Relaxed structures: Pd(001) on Y2SiO5(−111) (X2 oxyorthosilicate structure)

The metal film is strained to fit the substrate, and the learned potential PET-MAD placed it. DFT then relaxed the substrate's upper half and the film's two nearest planes, with the rest of the film rigid.

The strained film alone (40 Pd atoms), relaxed in r2SCAN+rVV10:
40
Lattice="0.0849 7.9403 0 -9.5375 0 0 0 0 29.2885" pbc="T T F"
Pd -6.635 0.033 17.564
Pd -4.095 0.857 17.555
Pd -1.617 1.593 17.656
Pd -8.578 1.966 17.877
Pd -5.978 2.785 17.89
Pd -3.258 3.663 17.898
Pd -0.387 4.336 17.903
Pd -7.044 5.299 17.926
Pd -4.324 6.158 17.9
Pd -1.5 6.856 17.91
Pd -8.929 6.044 19.744
Pd -0.294 0.485 19.782
Pd -7.943 3.672 19.83
Pd -5.103 4.454 19.821
Pd -2.264 5.232 19.832
Pd -3.145 7.644 19.849
Pd -6.973 1.283 19.895
Pd -4.121 2.088 19.871
Pd -1.259 2.864 19.9
Pd -6.051 6.827 19.889
Pd -5.128 0.486 21.767
Pd -2.258 1.28 21.767
Pd -8.925 2.074 21.767
Pd -6.056 2.868 21.767
Pd -3.186 3.662 21.767
Pd -0.316 4.456 21.767
Pd -6.984 5.25 21.767
Pd -4.114 6.044 21.767
Pd -1.244 6.838 21.767
Pd -7.912 7.632 21.767
Pd -0.359 0.486 23.713
Pd -7.027 1.28 23.713
Pd -4.157 2.074 23.713
Pd -1.287 2.868 23.713
Pd -7.955 3.662 23.713
Pd -5.085 4.456 23.713
Pd -2.215 5.25 23.713
Pd -8.883 6.044 23.713
Pd -6.013 6.838 23.713
Pd -3.143 7.632 23.713

The substrate's slab alone (40 O, 8 Si and 16 Y atoms), relaxed in r2SCAN+rVV10:
64
Lattice="0.0849 7.9403 0 -9.5375 0 0 0 0 29.2885" pbc="T T F"
O -7.999 5.93 5.5
O -3.49 0.671 5.676
Y -0.515 5.414 5.823
Y -7.879 0.114 6.346
O -2.186 4.026 6.318
O -5.55 6.91 6.27
Si -4.835 0.364 6.511
O -6.074 1.439 6.547
O -0.557 7.296 6.732
O -9.173 1.95 7.126
Y -6.557 5.156 7.059
Y -1.949 1.122 7.151
O -4.619 4.204 7.642
O -9.205 4.611 7.642
Si -2.986 4.218 7.715
O -4.214 0.438 8.06
Si -8.74 3.123 8.179
O -7.638 6.921 8.176
O -7.147 3.366 8.405
O -2.463 5.534 8.537
O -2.709 2.829 8.592
Y -5.153 2.339 9.008
Y -0.366 6.321 9.042
O -1.608 0.215 9.237
O -9.395 2.911 9.652
Si -7.025 7.272 9.664
O -6.86 0.904 9.85
Y -3.55 7.168 9.813
O -5.685 6.387 9.869
Y -1.734 2.018 10.497
O -8.217 6.623 10.564
O -3.86 1.212 10.728
O -5.663 3.31 10.955
O -1.204 5.733 11.053
Y -7.746 2.47 11.176
O -3.724 6.05 11.825
O -2.669 3.578 11.857
Y -5.872 5.274 11.891
O -0.096 1.584 12.039
Si -2.392 5.146 12.003
O -7.893 4.273 12.459
Y -9.06 6.092 12.638
Y -4.352 2.152 12.701
O -6.778 1.659 13.092
O -6.968 6.894 13.172
O -2.35 1.119 13.27
Si -0.756 1.363 13.505
O -1.756 5.511 13.479
O -5.298 4.053 13.631
Si -6.519 0.275 13.98
O -0.213 7.811 14.038
O -4.886 0.275 14.058
Y -7.553 3.36 14.539
O -0.333 2.532 14.566
Y -2.853 7.269 14.61
O -8.865 5.122 14.959
O -3.432 3.04 15.121
Si -4.666 4.121 15.174
Y -1.621 4.372 15.322
O -7.326 0.487 15.371
O -3.85 5.508 15.404
Y -8.901 7.012 15.854
O -6.007 3.819 16.015
O -1.418 6.498 16.172

The strained film alone (40 Pd atoms), relaxed in r2SCAN+rVV10:
40
Lattice="0.0849 7.9403 0 -9.5375 0 0 0 0 29.2885" pbc="T T F"
Pd -5.953 0.224 18.47
Pd -3.083 1.018 18.47
Pd -0.213 1.812 18.47
Pd -6.881 2.606 18.47
Pd -4.011 3.4 18.47
Pd -1.141 4.194 18.47
Pd -7.809 4.988 18.47
Pd -4.939 5.782 18.47
Pd -2.07 6.576 18.47
Pd -8.738 7.37 18.47
Pd -1.184 0.224 20.392
Pd -7.851 1.018 20.392
Pd -4.982 1.812 20.392
Pd -2.112 2.606 20.392
Pd -8.78 3.4 20.392
Pd -5.91 4.194 20.392
Pd -3.04 4.988 20.392
Pd -0.171 5.782 20.392
Pd -6.838 6.576 20.392
Pd -3.969 7.37 20.392
Pd -5.952 0.225 22.313
Pd -3.082 1.019 22.313
Pd -0.212 1.813 22.313
Pd -6.88 2.607 22.313
Pd -4.01 3.401 22.313
Pd -1.141 4.195 22.313
Pd -7.808 4.989 22.313
Pd -4.938 5.783 22.313
Pd -2.069 6.577 22.313
Pd -8.736 7.371 22.313
Pd -1.183 0.225 24.259
Pd -7.851 1.019 24.259
Pd -4.981 1.813 24.259
Pd -2.111 2.607 24.259
Pd -8.779 3.401 24.259
Pd -5.909 4.195 24.259
Pd -3.039 4.989 24.259
Pd -0.17 5.783 24.259
Pd -6.838 6.577 24.259
Pd -3.968 7.371 24.259
